Relaxed structures: Ag(111) on ZnO(11−20) (wurtzite structure)

The metal film is strained to fit the substrate, and the learned potential PET-MAD placed it. DFT then relaxed the substrate's upper half and the film's two nearest planes, with the rest of the film rigid.

The strained film alone (68 Ag atoms), relaxed in r2SCAN+rVV10:
68
Lattice="-5.5862 5.1955 0 -11.1723 -10.391 0 0 0 28.6167" pbc="T T F"
Ag -7.623 -3.059 15.845
Ag -11.895 -8.869 15.887
Ag -9.603 -7.331 15.888
Ag -12.223 -6.114 15.895
Ag -7.3 -5.801 15.89
Ag -14.855 -4.891 15.931
Ag -9.924 -4.579 15.895
Ag -5.001 -4.281 15.884
Ag -12.555 -3.361 15.92
Ag -10.251 -1.834 15.893
Ag -5.328 -1.538 15.895
Ag -7.948 -0.317 15.886
Ag -3.024 -0.008 15.896
Ag -5.645 1.215 15.888
Ag -8.279 2.436 15.928
Ag -3.349 2.743 15.884
Ag -5.982 3.968 15.889
Ag -10.291 -8.845 18.286
Ag -12.922 -7.627 18.287
Ag -7.994 -7.321 18.281
Ag -10.621 -6.096 18.288
Ag -13.244 -4.879 18.301
Ag -8.32 -4.572 18.296
Ag -10.948 -3.343 18.289
Ag -6.024 -3.038 18.292
Ag -8.656 -1.817 18.289
Ag -3.729 -1.509 18.293
Ag -11.282 -0.594 18.288
Ag -6.355 -0.288 18.288
Ag -1.419 0.014 18.292
Ag -8.982 0.934 18.282
Ag -4.053 1.241 18.29
Ag -6.68 2.46 18.284
Ag -4.379 3.99 18.282
Ag -11.338 -7.593 20.672
Ag -13.967 -6.371 20.672
Ag -9.038 -6.065 20.672
Ag -16.596 -5.148 20.672
Ag -11.667 -4.843 20.672
Ag -6.738 -4.537 20.672
Ag -14.296 -3.62 20.672
Ag -9.367 -3.314 20.672
Ag -4.438 -3.009 20.672
Ag -11.995 -2.092 20.672
Ag -7.066 -1.786 20.672
Ag -2.137 -1.481 20.672
Ag -9.695 -0.564 20.672
Ag -4.766 -0.258 20.672
Ag -7.395 0.964 20.672
Ag -2.466 1.27 20.672
Ag -5.095 2.492 20.672
Ag -11.995 -9.019 23.025
Ag -9.695 -7.491 23.025
Ag -12.324 -6.269 23.025
Ag -7.395 -5.963 23.025
Ag -14.953 -5.046 23.025
Ag -10.024 -4.741 23.025
Ag -5.095 -4.435 23.025
Ag -12.653 -3.518 23.025
Ag -7.724 -3.213 23.025
Ag -10.352 -1.99 23.025
Ag -5.423 -1.684 23.025
Ag -8.052 -0.462 23.025
Ag -3.123 -0.156 23.025
Ag -5.752 1.066 23.025
Ag -8.381 2.289 23.025
Ag -3.452 2.594 23.025
Ag -6.081 3.817 23.025

The substrate's slab alone (48 O and 48 Zn atoms), relaxed in r2SCAN+rVV10:
96
Lattice="-5.5862 5.1955 0 -11.1723 -10.391 0 0 0 28.6167" pbc="T T F"
O -9.349 -7.137 5.5
O -12.997 -4.538 5.5
O -7.411 -4.538 5.5
O -9.349 -1.941 5.5
O -3.763 -1.941 5.5
O -7.411 0.658 5.5
O -1.825 0.658 5.5
O -3.763 3.254 5.5
Zn -13.246 -7.907 5.732
Zn -14.683 -5.309 5.737
Zn -9.097 -5.309 5.737
Zn -13.246 -2.711 5.732
Zn -7.66 -2.711 5.732
Zn -9.097 -0.113 5.737
Zn -3.511 -0.114 5.737
Zn -7.66 2.485 5.732
Zn -10.267 -7.77 7.082
O -12.12 -7.146 7.118
Zn -12.079 -5.173 7.081
Zn -6.493 -5.173 7.081
O -15.811 -4.547 7.119
O -10.225 -4.547 7.119
Zn -10.267 -2.575 7.082
Zn -4.68 -2.575 7.082
O -12.12 -1.95 7.118
O -6.534 -1.95 7.118
Zn -6.493 0.022 7.081
Zn -0.907 0.022 7.081
O -10.225 0.648 7.119
O -4.639 0.648 7.119
Zn -4.68 2.621 7.082
O -6.534 3.245 7.118
Zn -13.034 -7.795 8.748
O -9.31 -7.169 8.748
Zn -14.896 -5.197 8.748
Zn -9.31 -5.197 8.748
O -13.034 -4.571 8.748
O -7.448 -4.571 8.748
Zn -13.034 -2.6 8.748
Zn -7.448 -2.6 8.748
O -9.31 -1.973 8.748
O -3.724 -1.973 8.748
Zn -9.31 -0.002 8.748
Zn -3.724 -0.002 8.748
O -7.448 0.624 8.748
O -1.862 0.624 8.748
Zn -7.448 2.596 8.748
O -3.724 3.222 8.748
Zn -10.253 -7.802 10.335
Zn -12.091 -5.205 10.335
Zn -6.505 -5.205 10.335
Zn -10.253 -2.607 10.335
Zn -4.667 -2.607 10.335
Zn -6.505 -0.009 10.335
Zn -0.919 -0.009 10.335
Zn -4.667 2.588 10.335
O -12.118 -7.178 10.367
O -15.811 -4.58 10.367
O -10.225 -4.581 10.367
O -12.118 -1.983 10.367
O -6.532 -1.983 10.367
O -10.225 0.615 10.367
O -4.639 0.615 10.367
O -6.532 3.213 10.367
Zn -13.069 -7.798 12.016
O -9.333 -7.169 11.971
Zn -14.86 -5.201 12.016
Zn -9.274 -5.201 12.016
O -13.01 -4.571 11.972
O -7.423 -4.571 11.972
Zn -13.069 -2.603 12.016
Zn -7.483 -2.603 12.016
O -9.333 -1.974 11.971
O -3.747 -1.974 11.971
Zn -9.274 -0.005 12.016
Zn -3.688 -0.005 12.016
O -7.423 0.624 11.972
O -1.837 0.624 11.972
Zn -7.483 2.593 12.016
O -3.747 3.222 11.971
Zn -10.452 -7.937 13.357
Zn -11.889 -5.339 13.357
Zn -6.303 -5.339 13.357
Zn -10.452 -2.741 13.357
Zn -4.866 -2.741 13.357
Zn -6.303 -0.143 13.357
Zn -0.717 -0.143 13.357
Zn -4.866 2.454 13.357
O -12.142 -7.165 13.593
O -15.785 -4.567 13.593
O -10.199 -4.567 13.593
O -12.142 -1.969 13.593
O -6.556 -1.969 13.593
O -10.199 0.628 13.593
O -4.613 0.628 13.593
O -6.556 3.226 13.593

The strained film alone (68 Ag atoms), relaxed in r2SCAN+rVV10:
68
Lattice="-5.5862 5.1955 0 -11.1723 -10.391 0 0 0 28.6167" pbc="T T F"
Ag -11.853 -8.759 15.818
Ag -9.553 -7.231 15.818
Ag -12.181 -6.008 15.818
Ag -7.252 -5.703 15.818
Ag -14.81 -4.786 15.818
Ag -9.881 -4.48 15.818
Ag -4.952 -4.175 15.818
Ag -12.51 -3.258 15.818
Ag -7.581 -2.952 15.818
Ag -10.21 -1.73 15.818
Ag -5.281 -1.424 15.818
Ag -7.91 -0.202 15.818
Ag -2.981 0.104 15.818
Ag -5.609 1.326 15.818
Ag -8.238 2.549 15.818
Ag -3.309 2.854 15.818
Ag -5.938 4.077 15.818
Ag -10.243 -8.728 18.216
Ag -12.872 -7.506 18.216
Ag -7.943 -7.2 18.216
Ag -15.501 -6.283 18.216
Ag -10.572 -5.978 18.216
Ag -13.2 -4.755 18.216
Ag -8.271 -4.45 18.216
Ag -10.9 -3.227 18.216
Ag -5.971 -2.922 18.216
Ag -8.6 -1.699 18.216
Ag -3.671 -1.394 18.216
Ag -11.229 -0.477 18.216
Ag -6.3 -0.171 18.216
Ag -1.371 0.134 18.216
Ag -8.929 1.051 18.216
Ag -4 1.357 18.216
Ag -6.629 2.579 18.216
Ag -11.271 -7.456 20.598
Ag -13.9 -6.233 20.598
Ag -8.971 -5.928 20.598
Ag -16.529 -5.011 20.598
Ag -11.6 -4.705 20.598
Ag -6.671 -4.4 20.598
Ag -14.229 -3.483 20.598
Ag -9.3 -3.177 20.598
Ag -4.371 -2.872 20.598
Ag -11.928 -1.955 20.598
Ag -6.999 -1.649 20.598
Ag -2.071 -1.343 20.598
Ag -9.628 -0.427 20.598
Ag -4.699 -0.121 20.598
Ag -7.328 1.101 20.598
Ag -2.399 1.407 20.598
Ag -5.028 2.63 20.598
Ag -11.928 -8.882 22.951
Ag -9.628 -7.354 22.951
Ag -12.257 -6.131 22.951
Ag -7.328 -5.826 22.951
Ag -14.886 -4.909 22.951
Ag -9.957 -4.603 22.951
Ag -5.028 -4.298 22.951
Ag -12.586 -3.381 22.951
Ag -7.657 -3.075 22.951
Ag -10.285 -1.853 22.951
Ag -5.356 -1.547 22.951
Ag -7.985 -0.325 22.951
Ag -3.056 -0.019 22.951
Ag -5.685 1.203 22.951
Ag -8.314 2.426 22.951
Ag -3.385 2.731 22.951
Ag -6.014 3.954 22.951
